Relaxed structures: amorphous Ti73Al18Si9 oxide

A learned potential made each cell by melting and quenching, and DFT then relaxed it at 0 K.

A cell of the glass, with its volume free (Al6O65Si3Ti25), relaxed in r2SCAN+rVV10:
99
Lattice="10.652 0 0 0 10.652 0 0 0 10.652" pbc="T T T"
O 3.495 5.459 0.048
O 9.92 3.093 0.121
O 1.26 1.074 0.239
O 0.426 5.43 0.24
O 3.817 2.185 0.291
O 8.73 7.971 0.747
Ti 1.37 9.958 0.801
Ti 9.394 6.304 0.883
Al 2.059 5.521 1.012
O 1.862 7.214 1.482
O 3.268 10.159 1.503
Al 4.139 1.047 1.59
O 5.901 1.201 1.57
O 7.771 2.944 1.644
O 4.765 7.609 1.639
Si 9.376 2.859 1.67
O 7.919 5.601 1.693
Ti 5.876 6.223 1.665
O 9.76 1.274 1.807
O 2.326 4.152 2.173
O 4.942 4.883 2.276
O 0.387 9.476 2.346
O 9.999 6.649 2.613
Al 4.028 8.867 2.551
O 10.145 3.866 2.67
Al 6.838 2.038 2.813
O 8.075 9.538 2.784
O 3.715 1.848 3.059
Al 3.993 3.665 3.088
Ti 1.229 7.749 3.059
Ti 9.457 10.582 3.134
O 6.705 6.985 3.262
Ti 8.401 6.167 3.513
Ti 1.094 3.971 3.62
O 2.747 8.46 3.64
O 5.299 9.601 3.593
O 1.088 2.049 3.816
O 5.862 3.137 3.796
O 1.479 5.857 3.811
O 8.008 1.266 3.89
Ti 7.044 8.665 4.046
O 7.974 4.687 4.464
O 3.003 3.618 4.614
Ti 2.592 1.831 4.687
O 8.588 7.638 4.676
O 9.903 10.18 4.845
O 0.582 7.771 4.925
Si 6.596 4.002 5.002
O 5.487 5.094 5.403
O 3.134 0.041 5.459
O 5.656 0.984 5.512
O 7.205 9.773 5.52
Ti 4.995 10.044 5.474
O 0.597 4.327 5.581
O 5.434 7.952 5.565
Ti 1.3 6.091 5.65
Ti 7.647 1.322 5.798
Ti 9.956 8.648 5.851
O 9.44 2.186 6.004
O 2.992 6.361 6.115
O 6.99 2.988 6.192
Ti 4.791 6.468 6.295
O 1.595 1.808 6.418
Ti 0.045 2.904 6.876
Ti 1.99 10.645 6.991
O 0.278 6.859 7.114
O 8.686 8.175 7.144
O 0.497 9.59 7.168
O 8.005 0.503 7.429
O 7.709 5.692 7.45
O 5.477 9.69 7.417
Ti 7.387 9.503 7.541
O 2.907 9.113 7.613
O 10.196 4.472 8.078
O 5.146 6.024 8.11
Ti 9.288 6.249 8.054
Ti 1.363 8.082 8.419
O 2.923 0.746 8.524
O 10.565 1.78 8.539
O 2.482 6.803 8.777
Ti 4.32 9.945 8.817
Ti 6.798 5.186 9.058
O 10.136 7.724 9.275
O 7.769 9.155 9.309
O 1.803 3.585 9.378
O 6.456 3.481 9.523
O 5.448 0.592 9.587
Ti 4.185 6.666 9.649
Al 0.187 4.169 9.69
O 8.575 5.675 9.743
Ti 2.462 2.021 9.822
O 4.467 8.517 9.804
O 1.719 9.07 9.988
O 8.095 1.227 10.076
Ti 9.897 1.228 10.085
Si 9.129 8.768 10.067
Ti 6.447 1.825 10.398
O 6.043 6.186 10.408
O 10.068 10.035 10.462

A cell of the glass, with its volume free (Al6O65Si3Ti25), relaxed in r2SCAN+rVV10:
99
Lattice="10.3819 0 0 0 10.3819 0 0 0 10.3819" pbc="T T T"
O 1.318 5.183 0.026
O 2.441 10.04 0.208
O 6.235 3.035 0.321
Si 9.984 2.088 0.417
O 8.123 8.773 0.422
Ti 4.589 6.805 0.513
O 8.645 1.198 0.559
O 9.586 6.731 0.668
Ti 6.844 1.368 0.942
O 3.731 4.776 0.929
Ti 7.688 6.698 0.948
O 9.697 3.585 1.051
O 4.467 8.451 1.228
O 0.816 1.44 1.267
Si 2.227 5.334 1.346
O 0.047 9.34 1.382
Si 1.392 10.289 1.418
O 4.66 1.07 1.49
O 5.997 5.7 1.492
Ti 5.3 4.044 1.624
O 2.579 6.898 1.602
Ti 8.596 9.384 2.256
O 7.127 0.073 2.417
O 8.405 5.436 2.527
O 7.635 7.752 2.548
O 7.44 2.583 2.605
Al 8.753 3.744 2.556
O 1.548 4.59 2.565
O 2.291 10.05 2.759
Ti 3.474 8.023 2.919
Ti 3.891 0.882 3.164
O 2.941 2.404 3.222
O 5.179 3.967 3.383
O 4.423 6.688 3.511
O 4.489 9.375 3.699
Al 7.279 1.273 3.85
O 9.903 3.308 3.778
O 9.432 8.499 3.823
Ti 8.638 6.699 3.923
O 9.025 0.5 4
Ti 1.58 3.341 3.952
O 5.487 1.185 4.141
Al 5.373 5.443 4.257
O 10.296 6.046 4.42
O 2.192 7.809 4.488
O 7.007 6.038 4.599
O 1.047 1.798 4.953
Ti 9.702 2.098 5.197
O 2.195 4.583 5.207
O 3.302 0.525 5.334
Ti 1.444 6.27 5.318
O 7.134 9.77 5.309
Ti 5.342 10.018 5.291
O 7.617 2.124 5.425
Ti 9.065 9.379 5.401
Ti 2.453 9.335 5.648
O 5.179 5.481 6.022
O 8.498 7.421 5.995
O 0.51 9.345 6.001
O 4.221 8.647 6.112
Al 6.827 6.387 6.346
O 9.975 3.416 6.525
O 9.323 0.683 6.625
O 3.967 2.926 6.627
O 5.439 0.743 6.842
O 0.572 6.621 6.91
Ti 7.303 1.203 7.035
O 2.989 6.516 7.02
Ti 3.974 4.605 7.198
Ti 3.546 1.291 7.279
O 7.76 5.326 7.424
Al 9.243 6.429 7.496
O 6.141 7.537 7.52
O 2.42 9.8 7.468
Ti 0.616 0.181 7.576
O 1.633 1.781 7.552
Ti 4.373 7.762 7.763
Ti 0.646 3.416 7.927
O 7.541 9.958 7.964
O 2.27 4.354 8.085
O 7.389 2.541 8.229
O 5.247 4.599 8.524
Ti 1.729 6.203 8.536
O 10.182 5.187 8.591
O 8.767 7.705 8.668
Ti 6.992 4.215 8.825
O 4.797 9.096 8.931
O 3.966 1.293 9.043
O 10.335 10.045 9.098
Ti 6.885 8.874 9.164
O 10.244 2.471 9.267
O 3.613 6.731 9.319
O 1.09 7.662 9.348
Ti 9.929 8.386 9.949
O 8.007 5.044 10.132
O 6.288 7.192 10.095
O 6.271 0.06 10.201
Ti 4.222 10.375 10.277
Al 9.868 5.098 10.37

A cell of the glass, with its volume free (Al6O65Si3Ti25), relaxed in r2SCAN+rVV10:
99
Lattice="10.3857 0 0 0 10.3857 0 0 0 10.3857" pbc="T T T"
O 7.107 0.984 0.14
O 9.268 7.349 0.087
O 7.008 8.805 0.112
O 2.289 9.912 0.223
O 9.717 10.249 0.166
Ti 0.185 5.877 0.37
O 1.203 4.288 0.649
O 6.418 6.46 0.603
Ti 5.8 4.674 0.769
O 3.79 8.027 0.839
Ti 8.69 8.911 1.098
O 7.061 3.225 1.413
Ti 5.511 8.02 1.389
Ti 5.852 1.463 1.473
Ti 2.051 2.561 1.602
O 9.138 5.01 1.558
O 0.106 2.265 1.737
Al 8.912 3.231 1.676
O 5.311 9.89 1.731
Ti 3.36 10.058 1.71
O 4.047 1.553 1.847
O 0.635 6.51 2.002
O 0.413 8.972 2.015
Ti 0.063 0.4 2.166
O 4.724 4.885 2.201
O 8.481 0.084 2.345
O 1.904 0.82 2.391
O 8.431 7.837 2.514
O 2.503 3.659 2.89
Ti 9.157 6.212 3.034
O 5.554 7.515 3.126
Ti 1.349 7.768 3.098
O 6.431 1.302 3.252
O 2.858 9.002 3.29
O 8.65 2.718 3.498
O 7.48 5.726 3.524
Ti 3.662 4.795 3.771
O 2.48 6.315 3.913
O 10.127 0.345 4.048
Ti 8.258 0.904 4.045
O 10.07 4.902 4.211
Si 6.34 6.644 4.254
O 0.112 7.334 4.306
Ti 5.238 1.617 4.631
O 4.652 3.32 4.567
O 5.295 5.586 4.939
Al 3.188 9.339 5.017
O 4.053 0.428 5.052
Ti 9.091 3.622 5.204
Ti 1.11 5.705 5.205
O 2.477 4.428 5.442
O 7.075 7.576 5.363
O 1.515 1.966 5.529
O 7.376 10.333 5.563
O 9.047 1.715 5.762
O 6.462 2.259 5.823
Al 5.96 4.054 5.776
O 7.703 4.475 5.785
O 4.116 8.134 5.824
Ti 0.413 0.66 5.899
O 1.63 9.467 5.869
O 9.529 8.93 6.428
O 0.049 3.979 6.569
Ti 7.743 8.7 6.605
O 1.111 6.66 6.678
Ti 1.989 3.239 6.806
Al 7.593 1.326 6.91
Al 0.716 8.315 6.896
Si 4.622 8.093 7.325
O 5.354 4.044 7.43
O 3.3 2.111 7.527
O 5.894 9.08 7.63
O 0.238 0.919 7.703
O 5.108 6.624 7.79
O 8.255 2.741 7.902
O 2.939 4.882 7.87
O 7.836 7.344 8.056
O 6.197 1.486 8.232
Si 4.523 5.186 8.154
O 8.143 10.276 8.153
O 3.388 8.467 8.324
Ti 9.787 3.632 8.502
O 1.206 3.375 8.616
O 0.703 8.783 8.626
Al 9.896 10.16 8.81
Ti 4.381 1.865 8.936
O 9.547 5.332 9.1
Ti 6.427 10.13 9.219
O 7.058 4.649 9.51
Ti 7.884 6.417 9.517
O 4.645 0.21 9.62
Ti 7.278 2.746 9.569
Ti 2.446 4.421 9.696
Ti 2.288 8.332 9.702
O 4.347 5.061 9.806
O 1.751 6.486 9.901
O 2.969 2.714 10.25
O 9.057 2.938 10.182
O 5.405 2.818 10.267

A cell of the glass, with its volume free (Al6O65Si3Ti25), relaxed in r2SCAN+rVV10:
99
Lattice="10.4657 0 0 0 10.4657 0 0 0 10.4657" pbc="T T T"
O 8.451 9.44 0.023
Si 2.233 1.233 0.133
O 4.573 3.449 0.068
O 9.595 3.624 0.129
Ti 6.341 6.397 0.087
O 1.757 2.785 0.184
O 3.823 0.909 0.253
Ti 2.693 6.474 0.425
Ti 5.412 1.792 0.477
O 4.541 6.077 0.657
O 0.944 5.663 0.752
O 6.691 4.662 0.854
O 4.71 9.001 0.953
O 1.57 0.55 1.428
O 6.901 7.205 1.484
O 6.501 0.813 1.59
Si 8.99 9.282 1.556
O 2.488 7.673 1.724
O 9.953 8.032 1.734
Ti 4.93 4.465 1.814
Al 10.355 6.378 2.008
O 9.485 0.308 2.112
O 3.005 4.625 2.071
O 9.048 5.236 2.286
O 4.937 2.608 2.39
Ti 3.754 8.827 2.47
Al 0.491 1.145 2.644
O 7.732 9.259 2.617
O 8.113 2.523 2.844
Ti 7.575 0.763 2.982
Al 6.8 7.839 3.093
O 0.365 2.942 3.245
Ti 9.129 3.851 3.359
O 5.371 5.172 3.415
Ti 2.05 4.412 3.532
O 0.799 5.939 3.502
O 5.15 8.236 3.524
O 3.816 10.453 3.499
Ti 4.464 1.816 4.048
O 2.701 2.65 4.151
O 2.836 8.214 4.24
O 0.772 0.636 4.312
O 6.294 0.857 4.288
O 7.805 7.068 4.279
O 3.023 5.496 4.604
Ti 1.523 7.152 4.827
O 0.171 8.277 4.908
O 8.553 10.35 4.958
O 5.166 3.144 5.096
O 8.509 4.239 5.093
Ti 4.168 9.396 5.143
Al 1.184 2.238 5.157
Ti 4.724 4.843 5.171
Al 10.259 9.945 5.253
O 1.042 4.071 5.742
Ti 7.905 6.035 5.663
O 4.327 0.771 5.825
Ti 7.029 0.067 5.926
O 5.858 9.15 5.882
O 9.997 2.115 6.131
O 6.108 5.637 6.094
O 2.766 9.434 6.435
O 9.573 5.737 6.633
O 1.989 1.654 6.666
O 1.791 6.753 6.712
Ti 9.563 3.754 6.753
O 6.845 1.662 6.885
O 3.557 4.536 6.941
O 0.129 10.228 6.956
O 4.381 7.304 7.096
Ti 1.793 4.923 7.28
O 7.675 7.076 7.265
Ti 3.45 0.825 7.436
Al 5.953 6.691 7.657
Ti 2.947 8.061 7.704
Ti 0.479 1.251 7.817
O 7.753 9.979 7.84
O 8.363 3.471 8.129
O 4.26 2.244 8.208
O 0.571 3.345 8.153
Ti 9.318 6.657 8.315
Ti 7.488 1.471 8.502
O 3.965 9.684 8.487
O 9.836 8.388 8.617
O 5.693 5.231 8.72
O 0.347 5.684 8.72
Ti 4.27 4.029 8.77
Si 8.935 9.686 8.942
O 9.384 0.858 9.006
O 1.801 0.717 9.082
O 2.623 4.821 9.209
O 6.002 7.786 9.196
O 6.122 0.473 9.513
O 2.647 7.551 9.455
O 8.169 5.983 9.647
Ti 5.22 9.382 9.735
O 6.94 2.573 9.941
Ti 7.994 4.103 10.002
Ti 0.78 4.168 9.974

A cell of the glass, with its volume free (Al6O65Si3Ti25), relaxed in r2SCAN+rVV10:
99
Lattice="10.5672 0 0 0 10.5672 0 0 0 10.5672" pbc="T T T"
Ti 6.521 1.312 0.022
O 4.696 1.732 0.041
O 10.28 9.54 0.041
Ti 3.958 5.396 0.146
Al 2.939 2.003 0.53
O 8.882 7.352 0.507
Ti 1.378 9.848 0.602
O 7.426 2.671 0.842
Ti 4.857 8.341 0.837
O 6.735 8.382 0.802
O 1.149 6.705 1.06
O 1.293 2.507 1.245
Ti 0.915 4.379 1.307
O 7.089 5.402 1.388
O 2.911 8.867 1.356
O 6.462 0.252 1.452
O 2.771 4.565 1.473
O 3.974 6.639 1.933
O 9.888 5.243 2.02
Ti 9.674 7.045 2.094
Ti 6.963 3.738 2.221
O 1.155 0.18 2.298
O 3.327 1.558 2.264
Ti 7.255 9.484 2.41
O 5.105 3.915 2.489
Ti 2.21 7.557 2.514
O 8.979 10.077 2.46
O 5.25 8.867 2.712
O 0.417 8.29 2.775
Ti 1.513 2.037 3.122
O 8.023 7.671 3.067
O 0.669 3.709 3.19
Ti 3.648 5.144 3.283
Ti 4.499 2.342 3.435
O 6.442 2.117 3.509
Ti 10.466 10.108 3.508
O 8.119 4.027 3.615
O 2.198 6.133 3.705
O 3.06 3.487 3.851
Ti 9.747 4.537 4.037
O 2.943 8.771 3.984
Si 4.469 9.385 4.025
O 10.524 1.393 4.058
O 7.014 10.1 4.155
O 4.558 0.427 4.279
O 9.595 6.362 4.347
Si 8.368 7.443 4.682
Ti 6.362 0.946 4.934
O 4.836 5.314 4.925
O 0.84 9.706 5.13
O 2.127 1.666 5.2
O 9.027 8.825 5.184
O 5.05 8.773 5.406
O 4.899 2.511 5.47
O 10.079 3.594 5.589
O 7.094 6.941 5.564
Ti 0.377 2.074 5.936
Ti 4.965 6.996 5.89
Ti 2.243 8.542 5.881
O 3.146 7.022 6.143
Al 5.312 4.11 6.196
Al 10.135 9.41 6.4
O 9.972 0.686 6.645
O 7.2 0.924 6.569
Ti 3.251 2.161 6.659
O 0.609 7.912 6.736
O 6.896 4.354 6.909
O 9.109 6.31 6.962
O 2.863 9.618 7.151
O 1.553 2.689 7.381
O 0.991 5.327 7.402
O 4.079 3.724 7.451
O 5.471 6.54 7.502
Si 0.012 6.592 7.528
Ti 7.358 6.305 7.554
Ti 8.424 0.843 7.879
O 9.284 9.472 7.992
O 3.876 1.215 8.072
O 8.902 2.511 8.283
Al 7.511 3.589 8.404
Ti 1.648 4.19 8.716
O 6.339 2.355 8.825
O 7.556 7.656 8.869
Ti 3.266 10.043 8.921
Al 4.596 2.815 9.08
O 10.482 7.087 9.063
O 7.612 5.198 9.182
O 2.622 5.857 9.473
O 7.777 0.064 9.584
O 2.038 8.732 9.598
Ti 8.763 8.953 9.638
O 2.876 3.159 9.711
Al 1.419 7.105 9.914
O 4.647 9.445 9.869
O 0.474 4.303 10.048
O 5.094 4.307 10.041
O 2.263 0.564 10.214
O 5.203 6.828 10.359
Ti 7.147 6.519 10.564

A cell of the glass, with its volume free (Al6O63Si3Ti24), relaxed in r2SCAN+rVV10:
96
Lattice="10.2764 0 0 0 10.2764 0 0 0 10.2764" pbc="T T T"
Si 10.243 5.219 0.02
Ti 0.927 2.223 0.283
O 0.89 0.327 0.376
O 5.605 9.741 0.439
Ti 9.378 9.286 0.622
Al 6.608 0.954 0.744
O 4.221 4.363 0.773
Ti 3.946 2.662 0.942
O 7.954 8.211 0.854
O 2.986 9.805 1.237
Al 4.329 6.095 1.313
O 0.43 8.16 1.3
O 9.857 2.761 1.372
O 2.596 6.56 1.418
O 0.093 5.312 1.64
O 2.014 2.901 1.735
O 4.935 7.716 1.91
O 6.549 5.777 2.131
Ti 6.842 7.668 2.139
O 4.717 1.327 2.199
Ti 4.539 9.499 2.237
Ti 1.36 9.845 2.274
O 9.695 10.213 2.308
O 7.255 1.375 2.356
Ti 1.227 6.817 2.392
Ti 0.434 3.64 2.774
O 6.487 9.25 3.068
O 4.213 5.597 3.172
Al 8.705 0.995 3.323
O 5.574 3.539 3.44
O 1.793 8.399 3.365
O 1.953 0.818 3.472
O 1.748 5.001 3.521
O 8.068 7.311 3.588
Ti 5.816 1.87 3.719
Ti 6.032 5.329 3.777
O 9.798 2.307 3.855
O 4.072 9.43 3.928
O 9.605 4.627 4.143
Si 3.098 5.334 4.317
O 0.258 6.926 4.472
O 8.369 10.135 4.642
O 5.734 7.052 4.709
O 7.368 2.195 4.77
Ti 7.261 8.841 4.807
Ti 8.858 6.3 4.872
Ti 2.896 0.4 4.969
O 7.407 4.916 5.011
O 4.633 1.285 5.202
Ti 8.698 3.322 5.163
O 2.993 6.738 5.181
O 3.684 4.186 5.29
Ti 1.472 8.002 5.387
O 0.797 9.799 5.468
Ti 4.57 7.981 5.776
O 8.325 7.725 6.047
O 5.868 9.427 5.995
O 3.044 9.093 6.057
O 2.211 1.548 6.373
O 9.589 2.241 6.483
Ti 0.555 0.65 6.854
Al 5.222 0.73 6.915
Ti 3.219 3.481 6.912
O 1.377 3.968 6.854
O 0.929 7.431 7.041
O 8.975 4.746 7.087
O 9.079 10.116 7.383
O 4.65 2.428 7.527
O 4.834 7.302 7.454
O 6.742 1.271 7.689
Ti 0.005 3.536 7.782
Ti 8.284 8.204 7.904
O 3.564 4.803 8.025
O 7.756 6.562 8.248
O 1.453 9.913 8.198
O 4.33 10.141 8.321
Ti 8.454 1.215 8.404
O 6.235 4.629 8.36
Al 4.896 5.82 8.44
Al 6.099 2.796 8.548
Si 7.912 4.909 8.453
O 6.753 8.914 8.512
O 0.113 1.786 8.666
O 8.009 3.13 8.656
Ti 1.215 7.897 8.741
O 9.701 8.503 9.171
Ti 5.142 8.614 9.238
O 2.919 8.358 9.432
Ti 2.716 10.243 9.475
O 0.716 3.928 9.601
O 0.811 6.363 9.557
O 2.892 1.873 9.852
O 8.697 5.128 9.902
O 5.02 6.74 9.935
O 8.164 0.544 10.124
O 5.703 2.247 10.203
